Relaxed structures from a DFT study of the Si vacancy at the Si core of the basal 90° Shockley partial in SiC (P63mc)

They can include metastable forms and reference structures, such as a clean host or a free molecule. Learned potentials proposed many of the starting structures, and made any amorphous part.

The defect in the dipole's cell (C448Si447, charge -1, net moment 1 μB), relaxed in r2SCAN:
895
Lattice="19.5527 -20.1928 -1.5565 17.7566 20.1928 1.5522 0 0 12.3107" pbc="T T T"
Si 8.972 -2.388 -0.185
C 8.887 -5.506 -0.062
Si 30.349 -2.091 -0.052
C 17.577 -17.962 -0.02
Si 19.366 -17.342 -0.014
C 19.456 -15.448 -0.014
Si 15.941 -14.791 -0.011
Si 21.243 -14.825 -0.015
C 15.973 -12.9 -0.011
C 21.284 -12.922 -0.016
Si 14.208 -12.27 -0.009
Si 19.513 -12.287 -0.014
Si 24.853 -12.311 -0.024
C 14.206 -10.396 -0.011
C 19.521 -10.395 -0.013
C 24.865 -10.4 -0.02
Si 12.429 -9.788 -0.011
Si 17.743 -9.763 -0.012
Si 23.084 -9.755 -0.016
Si 28.431 -9.758 -0.024
C 12.411 -7.913 -0.017
C 17.72 -7.87 -0.01
C 23.076 -7.844 -0.013
C 28.437 -7.829 -0.023
Si 8.881 -7.356 -0.033
Si 14.17 -7.28 -0.011
Si 19.49 -7.24 -0.011
Si 24.859 -7.192 -0.016
Si 30.227 -7.197 -0.029
C 14.129 -5.403 -0.008
C 19.436 -5.35 -0.008
C 24.831 -5.279 -0.012
C 30.249 -5.282 -0.038
Si 10.642 -4.888 -0.018
Si 5.403 -4.815 -0.022
Si 15.874 -4.746 -0.005
Si 21.202 -4.706 -0.01
Si 32.064 -4.676 -0.024
Si 26.62 -4.59 -0.001
C 10.651 -3.056 -0.008
C 5.484 -2.928 -0.02
C 15.776 -2.855 0.003
C 21.089 -2.812 -0.008
C 32.141 -2.769 -0.03
C 26.574 -2.633 0.037
Si 13.991 -2.253 0.005
Si 3.782 -2.24 0.008
Si 19.274 -2.198 -0.002
Si 24.656 -2.112 0.002
C 13.792 -0.365 0.03
C 19.074 -0.313 0.005
C 35.986 -0.299 -0.023
C 4.048 -0.348 0.067
Si 5.927 0.241 0.12
Si 11.996 0.229 0.072
Si 27.191 0.558 0.423
Si 9.407 0.203 1.201
C 8.068 -3.03 1.362
Si 25.106 0.53 1.435
C 8.971 2.095 1.411
C 20.229 -17.98 1.528
C 22.121 -15.468 1.525
C 16.811 -15.427 1.525
Si 23.92 -14.853 1.518
Si 18.586 -14.806 1.524
C 13.33 -12.875 1.53
C 18.626 -12.91 1.524
C 23.954 -12.942 1.516
Si 16.859 -12.277 1.526
Si 22.179 -12.296 1.521
C 11.551 -10.406 1.53
C 16.861 -10.394 1.526
C 22.191 -10.396 1.522
C 27.539 -10.411 1.514
Si 9.772 -9.811 1.53
Si 15.085 -9.772 1.528
Si 20.409 -9.761 1.525
Si 25.76 -9.755 1.518
C 9.763 -7.944 1.514
C 15.063 -7.889 1.526
C 20.391 -7.862 1.527
C 25.759 -7.833 1.521
Si 11.528 -7.325 1.528
Si 16.824 -7.254 1.529
Si 22.168 -7.225 1.526
Si 27.544 -7.181 1.518
C 6.252 -5.459 1.516
C 11.507 -5.463 1.53
C 16.772 -5.369 1.532
C 22.119 -5.331 1.528
C 27.549 -5.259 1.521
Si 8.026 -4.88 1.458
Si 13.24 -4.786 1.531
Si 18.527 -4.725 1.532
Si 23.895 -4.673 1.527
Si 29.375 -4.647 1.516
C 2.878 -2.872 1.538
C 13.167 -2.895 1.543
C 18.415 -2.832 1.537
C 23.786 -2.778 1.53
C 29.445 -2.752 1.513
Si 6.367 -2.361 1.525
Si 11.396 -2.311 1.527
Si 16.616 -2.216 1.544
Si 21.952 -2.176 1.534
Si 33.097 -2.164 1.514
C 1.332 -0.317 1.542
C 21.732 -0.293 1.54
C 33.337 -0.272 1.478
Si 19.925 0.326 1.547
Si 35.142 0.34 1.511
Si 29.915 0.403 1.526
C 3.35 2.192 1.547
C 19.745 2.218 1.549
Si 5.18 2.794 1.541
Si 10.758 2.757 1.514
Si 16.168 2.821 1.55
Si 31.86 2.9 1.545
C 5.25 4.695 1.532
C 10.692 4.66 1.529
C 16.077 4.712 1.545
C 31.926 4.788 1.546
Si 7.057 5.306 1.505
Si 12.475 5.317 1.539
Si 17.85 5.352 1.548
C 7.078 7.228 1.522
C 12.446 7.228 1.538
C 17.804 7.249 1.547
C 28.43 7.328 1.548
Si 10.656 7.857 1.533
Si 16.018 7.871 1.543
C 10.657 9.775 1.534
C 16.007 9.767 1.541
C 21.33 9.761 1.546
C 26.644 9.774 1.544
Si 14.228 10.408 1.538
Si 19.559 10.394 1.544
Si 24.868 10.378 1.545
C 24.864 12.247 1.537
C 14.245 12.316 1.536
C 19.569 12.286 1.542
Si 16.033 12.935 1.54
Si 21.344 12.896 1.542
C 16.083 14.83 1.539
C 21.384 14.779 1.541
Si 17.88 15.453 1.543
C 17.988 17.349 1.548
Si 16.234 18 1.541
Si 27.655 -2.08 1.589
C 11.158 -0.421 1.593
C 16.406 -0.33 1.564
Si 3.142 0.301 1.562
Si 14.582 0.285 1.586
C 14.393 2.178 1.552
C 30.091 2.297 1.565
C 24.925 2.383 1.572
Si 21.494 2.857 1.553
Si 26.675 2.995 1.646
C 21.41 4.743 1.555
C 26.673 4.851 1.595
Si 23.163 5.395 1.566
Si 28.432 5.462 1.559
C 23.126 7.277 1.556
Si 21.349 7.881 1.551
Si 26.654 7.911 1.557
C 6.741 -0.525 1.756
C 28.161 -0.238 1.778
C 8.275 -0.528 2.47
Si 8.805 -2.359 2.905
Si 8.881 -7.343 3.048
C 8.875 -5.481 3.021
C 26.569 -2.7 3.045
Si 24.692 -2.124 3.045
C 24.454 -0.24 3.04
C 30.821 -0.243 3.003
Si 32.557 0.367 3.043
Si 7.943 2.718 2.969
C 7.956 4.64 3.023
C 17.576 -17.96 3.061
Si 19.364 -17.34 3.065
C 19.455 -15.447 3.064
Si 15.955 -14.774 3.065
Si 21.242 -14.824 3.062
C 15.982 -12.889 3.066
C 21.283 -12.922 3.06
Si 14.212 -12.27 3.069
Si 19.512 -12.287 3.063
Si 24.855 -12.314 3.053
C 14.209 -10.397 3.067
C 19.52 -10.395 3.064
C 24.866 -10.404 3.057
Si 12.432 -9.793 3.068
Si 17.742 -9.764 3.066
Si 23.083 -9.759 3.062
Si 28.432 -9.761 3.054
C 12.417 -7.924 3.062
C 17.718 -7.872 3.067
C 23.073 -7.85 3.064
C 28.439 -7.837 3.056
Si 14.172 -7.282 3.064
Si 19.488 -7.241 3.067
Si 24.856 -7.203 3.062
Si 30.228 -7.201 3.063
C 14.132 -5.404 3.065
C 19.433 -5.352 3.069
C 24.827 -5.296 3.061
C 30.254 -5.287 3.068
Si 5.404 -4.821 3.065
Si 10.615 -4.832 3.05
Si 15.874 -4.745 3.071
Si 21.199 -4.709 3.068
Si 32.075 -4.689 3.063
Si 26.617 -4.626 3.056
C 5.489 -2.942 3.072
C 10.573 -2.936 3.057
C 15.772 -2.851 3.08
C 21.083 -2.816 3.07
C 32.17 -2.796 3.067
Si 3.776 -2.25 3.078
Si 13.982 -2.247 3.087
Si 19.273 -2.2 3.076
Si 30.397 -2.105 3.058
C 3.965 -0.351 3.106
C 13.707 -0.365 3.142
C 19.075 -0.315 3.082
C 35.987 -0.298 3.065
Si 5.76 0.238 3.144
Si 0.491 0.322 3.086
Si 17.269 0.311 3.091
Si 22.599 0.354 3.071
C 6.067 2.129 3.064
C 11.669 2.12 3.086
C 17.087 2.204 3.087
C 22.377 2.239 3.098
C 32.717 2.263 3.072
Si 2.484 2.829 3.089
Si 13.463 2.783 3.091
Si 18.847 2.839 3.088
Si 24.098 2.917 3.13
Si 34.486 2.875 3.072
Si 29.282 3.002 3.102
C 13.384 4.681 3.081
C 18.754 4.727 3.088
C 24.044 4.792 3.118
C 29.306 4.859 3.089
Si 9.762 5.279 3.062
Si 15.166 5.335 3.084
Si 20.517 5.366 3.094
Si 25.795 5.439 3.132
Si 31.074 5.442 3.085
C 9.76 7.208 3.071
C 15.126 7.239 3.082
C 20.471 7.257 3.09
C 25.774 7.309 3.102
Si 7.979 7.863 3.064
Si 13.336 7.863 3.079
Si 18.69 7.875 3.086
Si 24 7.896 3.096
Si 29.313 7.922 3.087
C 13.332 9.77 3.078
C 18.673 9.764 3.083
C 23.984 9.765 3.085
Si 11.552 10.423 3.074
Si 16.898 10.401 3.08
Si 22.212 10.385 3.084
C 11.564 12.347 3.073
C 16.914 12.3 3.079
C 22.214 12.267 3.081
Si 18.695 12.918 3.081
Si 23.988 12.864 3.075
Si 13.359 12.959 3.074
C 18.745 14.809 3.082
C 13.4 14.858 3.073
Si 20.531 15.426 3.082
Si 15.209 15.474 3.079
C 15.312 17.372 3.079
Si 18.898 17.98 3.089
Si 11.826 0.22 3.188
C 27.54 2.372 3.179
Si 27.891 0.556 3.496
Si 8.338 0.212 4.292
C 8.053 -3.008 4.496
Si 29.986 0.563 4.467
C 8.797 2.08 4.501
C 20.226 -17.978 4.604
Si 22.033 -17.361 4.608
C 22.119 -15.466 4.6
C 16.81 -15.427 4.604
Si 23.919 -14.852 4.593
Si 18.586 -14.807 4.604
C 13.33 -12.875 4.607
C 18.626 -12.91 4.603
C 23.954 -12.942 4.592
Si 16.86 -12.275 4.605
Si 22.178 -12.299 4.598
C 11.551 -10.409 4.608
C 16.861 -10.392 4.606
C 22.189 -10.401 4.599
C 27.539 -10.413 4.592
Si 9.774 -9.812 4.604
Si 15.085 -9.771 4.606
Si 20.408 -9.763 4.603
Si 25.758 -9.759 4.596
C 9.764 -7.947 4.587
C 15.062 -7.887 4.605
C 20.388 -7.863 4.605
C 25.755 -7.842 4.599
Si 11.527 -7.323 4.592
Si 16.823 -7.254 4.606
Si 22.165 -7.229 4.604
Si 27.542 -7.19 4.595
C 6.253 -5.465 4.597
C 11.505 -5.457 4.583
C 16.771 -5.369 4.609
C 22.117 -5.334 4.604
C 27.531 -5.276 4.595
Si 8.017 -4.87 4.557
Si 13.247 -4.797 4.604
Si 18.527 -4.726 4.61
Si 23.896 -4.681 4.6
Si 29.328 -4.603 4.594
C 2.881 -2.866 4.619
C 13.182 -2.916 4.614
C 18.415 -2.834 4.615
C 23.796 -2.779 4.589
C 29.324 -2.637 4.587
Si 11.414 -2.364 4.627
Si 6.371 -2.301 4.608
Si 16.617 -2.217 4.619
Si 21.958 -2.18 4.604
Si 33.109 -2.164 4.601
C 1.346 -0.317 4.637
C 16.419 -0.331 4.627
C 21.741 -0.298 4.606
C 33.354 -0.274 4.599
Si 14.607 0.287 4.642
Si 19.929 0.324 4.617
Si 35.146 0.341 4.611
C 3.364 2.187 4.631
C 14.408 2.181 4.625
C 19.744 2.216 4.628
C 30.158 2.413 4.619
Si 10.688 2.684 4.598
Si 5.2 2.78 4.625
Si 16.176 2.823 4.625
Si 21.493 2.854 4.636
Si 31.899 2.95 4.614
C 10.659 4.619 4.608
C 5.257 4.685 4.612
C 16.081 4.713 4.623
C 21.41 4.742 4.635
C 31.95 4.823 4.618
Si 7.065 5.293 4.585
Si 12.458 5.296 4.616
Si 17.852 5.353 4.626
Si 23.163 5.4 4.648
Si 28.431 5.453 4.638
C 7.081 7.219 4.599
C 12.439 7.216 4.616
C 17.805 7.25 4.624
C 23.124 7.279 4.637
C 28.43 7.323 4.625
Si 10.655 7.856 4.611
Si 16.019 7.871 4.621
Si 21.349 7.882 4.63
Si 26.655 7.904 4.639
C 10.658 9.773 4.612
C 16.007 9.767 4.619
C 21.33 9.762 4.624
C 26.643 9.769 4.624
Si 14.228 10.409 4.616
Si 19.559 10.394 4.622
Si 24.87 10.378 4.623
C 14.245 12.317 4.616
C 19.568 12.285 4.62
C 24.865 12.251 4.614
Si 16.034 12.935 4.618
Si 21.343 12.894 4.62
C 16.085 14.829 4.619
C 21.382 14.777 4.62
Si 17.881 15.453 4.622
C 17.991 17.351 4.627
Si 16.237 17.999 4.622
Si 27.365 -2.094 4.653
C 6.59 -0.405 4.686
Si 3.169 0.296 4.663
Si 25.211 0.374 4.655
C 24.991 2.271 4.655
Si 26.71 2.945 4.731
C 26.677 4.824 4.666
C 11.027 -0.534 4.837
C 26.959 -0.273 4.867
C 9.483 -0.555 5.512
Si 8.972 -2.387 5.97
C 17.572 -17.961 6.139
Si 19.363 -17.342 6.143
C 19.455 -15.448 6.143
Si 15.946 -14.782 6.143
Si 21.242 -14.826 6.141
C 15.977 -12.893 6.144
C 21.284 -12.924 6.139
Si 14.209 -12.27 6.145
Si 19.513 -12.288 6.142
Si 24.853 -12.313 6.131
C 14.207 -10.396 6.145
C 19.52 -10.396 6.142
C 24.863 -10.405 6.136
Si 12.43 -9.789 6.145
Si 17.743 -9.763 6.144
Si 23.079 -9.765 6.139
Si 28.431 -9.76 6.133
C 12.411 -7.914 6.139
C 17.719 -7.871 6.145
C 23.063 -7.863 6.142
C 28.436 -7.835 6.136
Si 8.881 -7.356 6.123
Si 14.17 -7.281 6.145
Si 19.488 -7.242 6.145
Si 24.842 -7.22 6.14
Si 30.223 -7.193 6.132
C 8.887 -5.506 6.093
C 14.129 -5.403 6.148
C 19.433 -5.353 6.147
C 24.8 -5.33 6.142
C 30.242 -5.274 6.127
Si 10.642 -4.888 6.137
Si 5.403 -4.815 6.134
Si 15.875 -4.747 6.15
Si 21.2 -4.71 6.145
Si 26.585 -4.679 6.141
Si 32.06 -4.672 6.134
C 10.651 -3.056 6.147
C 5.484 -2.928 6.136
C 21.088 -2.816 6.146
C 26.484 -2.82 6.141
C 32.137 -2.769 6.127
Si 30.34 -2.072 6.115
C 30.642 -0.186 6.064
Si 32.472 0.384 6.116
C 11.695 2.121 6.142
C 32.705 2.27 6.15
Si 7.954 2.721 6.089
C 7.96 4.643 6.123
Si 9.762 5.282 6.142
C 9.761 7.21 6.148
Si 7.979 7.862 6.142
C 15.776 -2.856 6.158
Si 13.991 -2.253 6.16
Si 3.782 -2.24 6.164
Si 19.274 -2.201 6.153
Si 24.65 -2.152 6.15
C 13.791 -0.365 6.184
C 4.047 -0.347 6.223
C 19.075 -0.315 6.16
C 24.339 -0.273 6.159
C 35.99 -0.299 6.15
Si 11.996 0.229 6.227
Si 0.483 0.323 6.166
Si 17.26 0.31 6.17
Si 22.566 0.34 6.16
C 6.098 2.138 6.181
C 17.083 2.203 6.167
C 22.383 2.234 6.172
C 27.565 2.313 6.239
Si 13.474 2.795 6.154
Si 18.845 2.836 6.167
Si 24.117 2.901 6.184
Si 34.48 2.874 6.153
Si 29.264 2.98 6.166
C 13.388 4.688 6.156
C 18.752 4.725 6.166
C 24.051 4.779 6.181
C 29.308 4.85 6.167
Si 15.168 5.338 6.159
Si 20.515 5.365 6.171
Si 25.813 5.399 6.213
Si 31.072 5.44 6.159
C 15.127 7.241 6.159
C 20.469 7.256 6.168
C 25.782 7.284 6.186
Si 13.337 7.862 6.154
Si 18.689 7.875 6.164
Si 24.007 7.886 6.175
Si 29.313 7.918 6.164
C 13.333 9.768 6.154
C 18.673 9.764 6.161
C 23.988 9.759 6.163
Si 11.552 10.42 6.153
Si 16.898 10.4 6.159
Si 22.215 10.382 6.162
C 11.567 12.338 6.155
C 16.914 12.3 6.158
C 22.216 12.265 6.158
Si 18.695 12.919 6.159
Si 23.989 12.861 6.154
Si 13.36 12.957 6.157
C 18.745 14.81 6.161
C 13.404 14.855 6.16
Si 20.531 15.429 6.161
Si 15.211 15.472 6.16
C 15.32 17.369 6.162
Si 18.9 17.98 6.171
Si 5.927 0.241 6.275
Si 27.485 0.24 6.782
Si 9.407 0.203 7.357
C 8.068 -3.03 7.517
Si 8.026 -4.88 7.613
Si 27.492 -2.069 7.589
Si 25.236 0.482 7.638
Si 29.776 0.531 7.59
C 8.971 2.095 7.567
C 20.226 -17.98 7.685
Si 22.035 -17.364 7.688
C 22.119 -15.468 7.682
C 16.806 -15.428 7.681
Si 23.919 -14.854 7.674
Si 18.583 -14.808 7.681
C 13.329 -12.878 7.685
C 18.625 -12.911 7.681
C 23.954 -12.943 7.673
Si 16.859 -12.276 7.682
Si 22.178 -12.299 7.678
C 11.55 -10.41 7.685
C 16.861 -10.393 7.683
C 22.189 -10.401 7.68
C 27.539 -10.412 7.671
Si 9.773 -9.811 7.683
Si 15.085 -9.773 7.684
Si 20.407 -9.764 7.682
Si 25.758 -9.759 7.675
C 9.764 -7.944 7.669
C 15.062 -7.889 7.683
C 20.387 -7.865 7.684
C 25.755 -7.842 7.678
Si 11.528 -7.325 7.683
Si 16.824 -7.255 7.685
Si 22.163 -7.231 7.681
Si 27.54 -7.187 7.679
C 6.253 -5.459 7.671
C 11.507 -5.463 7.686
C 16.771 -5.369 7.688
C 22.111 -5.339 7.684
C 27.534 -5.274 7.68
Si 13.241 -4.786 7.686
Si 18.527 -4.726 7.687
Si 23.887 -4.689 7.682
Si 29.344 -4.613 7.668
C 2.879 -2.872 7.694
C 13.168 -2.895 7.698
C 18.415 -2.833 7.692
C 23.775 -2.794 7.687
C 29.379 -2.697 7.656
Si 6.368 -2.361 7.68
Si 11.396 -2.311 7.682
Si 16.616 -2.216 7.699
Si 21.949 -2.183 7.69
Si 33.083 -2.159 7.671
C 11.158 -0.421 7.748
C 1.334 -0.317 7.703
C 16.404 -0.331 7.717
C 21.725 -0.3 7.696
C 33.313 -0.268 7.659
Si 3.143 0.301 7.72
Si 14.581 0.285 7.74
Si 19.923 0.323 7.701
Si 35.127 0.342 7.68
C 3.35 2.192 7.703
C 14.392 2.178 7.707
C 19.747 2.216 7.705
C 24.969 2.332 7.732
C 30.11 2.375 7.7
Si 5.18 2.794 7.697
Si 10.757 2.757 7.67
Si 16.167 2.82 7.704
Si 21.497 2.855 7.707
Si 31.865 2.927 7.688
C 5.249 4.694 7.688
C 10.692 4.659 7.684
C 16.076 4.712 7.7
C 21.411 4.741 7.71
C 31.936 4.807 7.697
Si 7.057 5.306 7.661
Si 12.475 5.317 7.694
Si 17.849 5.352 7.703
Si 23.166 5.388 7.718
Si 28.435 5.445 7.711
C 7.079 7.227 7.677
C 12.447 7.227 7.694
C 17.802 7.249 7.702
C 23.126 7.271 7.711
C 28.43 7.317 7.704
Si 10.657 7.856 7.689
Si 16.017 7.871 7.699
Si 21.35 7.879 7.706
Si 26.658 7.905 7.713
C 10.657 9.773 7.691
C 16.006 9.767 7.697
C 21.331 9.76 7.701
C 26.645 9.771 7.699
Si 14.227 10.408 7.695
Si 19.56 10.393 7.699
Si 24.87 10.376 7.7
C 24.865 12.246 7.692
C 14.245 12.315 7.696
C 19.569 12.285 7.698
Si 16.033 12.934 7.697
Si 21.345 12.895 7.697
C 16.084 14.829 7.699
C 21.384 14.778 7.697
Si 17.88 15.452 7.701
C 17.99 17.349 7.707
Si 16.237 17.999 7.702
Si 26.744 2.852 7.791
C 26.702 4.768 7.771
C 6.742 -0.525 7.912
C 8.276 -0.528 8.625
Si 8.805 -2.359 9.06
C 30.636 -0.193 9.129
Si 7.943 2.718 9.125
C 17.564 -17.961 9.215
Si 19.358 -17.342 9.22
C 19.451 -15.448 9.22
Si 15.95 -14.778 9.222
Si 21.24 -14.825 9.219
C 15.979 -12.892 9.222
C 21.282 -12.923 9.218
Si 14.21 -12.274 9.225
Si 19.511 -12.288 9.22
Si 24.855 -12.314 9.21
C 14.208 -10.4 9.223
C 19.52 -10.396 9.221
C 24.866 -10.404 9.215
Si 12.432 -9.794 9.222
Si 17.742 -9.764 9.223
Si 23.084 -9.759 9.217
Si 28.431 -9.757 9.212
C 12.417 -7.924 9.217
C 17.718 -7.872 9.224
C 23.073 -7.85 9.219
C 28.435 -7.831 9.218
Si 8.881 -7.343 9.203
Si 14.172 -7.282 9.22
Si 19.488 -7.242 9.223
Si 24.856 -7.2 9.215
Si 30.222 -7.19 9.216
C 8.876 -5.481 9.176
C 14.132 -5.404 9.221
C 19.432 -5.353 9.226
C 24.825 -5.293 9.217
C 30.238 -5.27 9.216
Si 5.404 -4.821 9.22
Si 10.615 -4.832 9.206
Si 15.874 -4.745 9.227
Si 21.199 -4.711 9.224
Si 32.056 -4.671 9.213
Si 26.612 -4.602 9.21
C 5.49 -2.942 9.227
C 10.573 -2.936 9.212
C 15.772 -2.851 9.235
C 21.083 -2.819 9.228
C 32.129 -2.768 9.212
C 26.549 -2.667 9.202
Si 3.777 -2.25 9.233
Si 13.982 -2.247 9.242
Si 19.271 -2.201 9.232
Si 24.68 -2.125 9.203
Si 30.332 -2.07 9.186
C 19.065 -0.316 9.233
C 35.98 -0.298 9.224
C 24.436 -0.247 9.19
Si 0.487 0.322 9.244
Si 17.264 0.31 9.244
Si 22.593 0.351 9.217
Si 32.457 0.383 9.183
C 6.068 2.129 9.22
C 11.669 2.12 9.241
C 17.084 2.204 9.241
C 22.384 2.239 9.248
C 32.696 2.269 9.224
Si 13.462 2.783 9.246
Si 18.844 2.839 9.24
Si 34.473 2.873 9.227
C 7.957 4.64 9.179
C 13.383 4.681 9.236
C 18.752 4.727 9.242
Si 9.762 5.279 9.218
Si 15.165 5.335 9.24
Si 20.515 5.367 9.245
Si 31.074 5.439 9.239
C 9.76 7.207 9.227
C 15.125 7.24 9.238
C 20.469 7.257 9.244
Si 7.979 7.862 9.22
Si 13.336 7.863 9.235
Si 18.689 7.875 9.24
Si 24.004 7.89 9.248
Si 29.312 7.917 9.241
C 13.331 9.771 9.234
C 18.673 9.764 9.238
C 23.987 9.761 9.24
Si 11.55 10.426 9.23
Si 16.898 10.401 9.236
Si 22.214 10.383 9.239
C 16.914 12.3 9.236
C 22.216 12.266 9.236
C 11.561 12.35 9.231
Si 18.695 12.918 9.237
Si 23.989 12.864 9.23
Si 13.356 12.963 9.232
C 18.745 14.809 9.238
C 13.394 14.865 9.232
Si 20.531 15.426 9.238
Si 15.204 15.477 9.235
C 15.304 17.376 9.237
Si 18.899 17.98 9.246
C 3.967 -0.352 9.262
C 13.707 -0.365 9.297
Si 5.762 0.238 9.299
Si 11.826 0.22 9.343
Si 24.111 2.909 9.263
Si 29.298 3 9.258
C 24.049 4.784 9.265
C 29.302 4.852 9.25
Si 25.806 5.414 9.272
C 25.78 7.292 9.253
C 27.625 2.177 9.448
C 27.982 0.772 10.076
Si 8.338 0.212 10.448
Si 29.821 0.592 10.604
Si 23.919 -14.852 10.749
C 23.954 -12.941 10.748
C 27.538 -10.411 10.748
C 9.764 -7.946 10.742
Si 11.527 -7.323 10.747
C 11.505 -5.457 10.739
Si 8.017 -4.87 10.712
Si 29.324 -4.59 10.745
C 8.054 -3.008 10.651
C 29.322 -2.624 10.736
Si 33.088 -2.159 10.744
C 21.715 -0.296 10.745
C 33.3 -0.267 10.732
C 8.798 2.08 10.656
Si 7.065 5.293 10.74
C 20.225 -17.979 10.756
Si 22.033 -17.361 10.761
C 22.119 -15.466 10.755
C 16.805 -15.43 10.76
Si 18.583 -14.809 10.76
C 13.327 -12.882 10.765
C 18.624 -12.912 10.759
Si 16.858 -12.278 10.761
Si 22.179 -12.296 10.755
C 11.551 -10.407 10.762
C 16.86 -10.394 10.762
C 22.191 -10.396 10.757
Si 9.773 -9.812 10.758
Si 15.085 -9.771 10.761
Si 20.409 -9.761 10.759
Si 25.759 -9.753 10.752
C 15.062 -7.887 10.761
C 20.391 -7.861 10.761
C 25.758 -7.83 10.756
Si 16.823 -7.254 10.762
Si 22.169 -7.223 10.759
Si 27.539 -7.17 10.755
C 6.254 -5.465 10.752
C 16.771 -5.369 10.765
C 22.122 -5.329 10.761
C 27.527 -5.237 10.758
Si 13.247 -4.797 10.76
Si 18.527 -4.725 10.766
Si 23.901 -4.668 10.756
C 2.881 -2.866 10.773
C 13.182 -2.916 10.77
C 18.415 -2.833 10.771
C 23.804 -2.772 10.756
Si 11.415 -2.364 10.782
Si 6.372 -2.301 10.763
Si 16.617 -2.216 10.775
Si 21.957 -2.176 10.761
Si 27.412 -1.993 10.763
C 6.591 -0.405 10.841
C 1.349 -0.317 10.79
C 16.418 -0.33 10.783
Si 3.171 0.296 10.818
Si 14.606 0.287 10.798
Si 19.916 0.325 10.764
Si 35.119 0.343 10.755
Si 25.193 0.409 10.755
C 3.365 2.186 10.786
C 14.408 2.181 10.78
C 19.739 2.217 10.778
C 24.985 2.293 10.806
C 30.149 2.404 10.786
Si 10.688 2.684 10.754
Si 5.2 2.78 10.78
Si 16.175 2.824 10.779
Si 21.487 2.858 10.78
Si 31.89 2.943 10.772
C 10.659 4.619 10.764
C 5.257 4.684 10.768
C 16.081 4.714 10.778
C 21.407 4.745 10.785
C 26.681 4.82 10.819
C 31.943 4.816 10.777
Si 12.458 5.297 10.771
Si 17.852 5.354 10.78
Si 23.158 5.404 10.79
Si 28.436 5.448 10.796
C 7.081 7.22 10.755
C 12.438 7.217 10.771
C 17.804 7.25 10.779
C 23.123 7.281 10.786
C 28.431 7.318 10.785
Si 10.654 7.857 10.766
Si 16.018 7.871 10.776
Si 21.347 7.883 10.782
Si 26.656 7.906 10.787
C 10.657 9.775 10.767
C 16.007 9.767 10.774
C 21.329 9.762 10.778
C 26.644 9.77 10.776
Si 14.228 10.411 10.771
Si 19.558 10.394 10.777
Si 24.87 10.378 10.776
C 14.245 12.319 10.77
C 19.568 12.285 10.776
C 24.866 12.251 10.769
Si 16.033 12.936 10.773
Si 21.344 12.894 10.775
C 16.083 14.832 10.773
C 21.383 14.777 10.775
Si 17.88 15.454 10.777
C 17.988 17.353 10.783
Si 16.232 18.001 10.777
C 27.052 -0.088 10.898
Si 26.703 2.956 10.873
C 11.028 -0.534 10.993
C 9.483 -0.555 11.668
C 30.573 -0.194 12.199
Si 7.954 2.721 12.244
C 24.291 -0.257 12.258
Si 0.481 0.323 12.313
Si 17.259 0.311 12.326
Si 22.532 0.346 12.287
Si 32.45 0.384 12.258
C 6.099 2.138 12.336
C 11.696 2.121 12.297
C 17.083 2.203 12.322
C 22.367 2.241 12.317
C 32.696 2.265 12.308
Si 13.475 2.795 12.31
Si 18.844 2.837 12.321
Si 24.088 2.929 12.327
Si 34.475 2.87 12.31
Si 29.275 2.96 12.345
C 7.96 4.643 12.278
C 13.389 4.688 12.311
C 18.753 4.726 12.321
C 24.041 4.798 12.328
C 29.302 4.832 12.335
Si 9.762 5.283 12.298
Si 15.168 5.339 12.314
Si 20.516 5.366 12.325
Si 31.068 5.432 12.319
C 9.761 7.211 12.304
C 15.127 7.241 12.314
C 20.47 7.257 12.322
C 25.776 7.303 12.33
Si 7.978 7.863 12.297
Si 13.337 7.863 12.309
Si 18.689 7.875 12.319
Si 24.001 7.894 12.325
Si 29.313 7.922 12.32
C 13.332 9.769 12.308
C 18.673 9.764 12.316
C 23.985 9.764 12.317
Si 11.553 10.422 12.306
Si 16.898 10.401 12.313
Si 22.213 10.385 12.317
C 11.567 12.341 12.304
C 16.914 12.301 12.312
C 22.215 12.266 12.314
Si 18.695 12.919 12.314
Si 23.989 12.861 12.309
Si 13.359 12.961 12.308
C 18.745 14.81 12.315
C 13.399 14.863 12.306
Si 20.531 15.429 12.316
Si 15.206 15.477 12.311
C 15.306 17.376 12.312
Si 18.9 17.981 12.324
C 27.527 2.372 12.439
Si 25.796 5.432 12.351
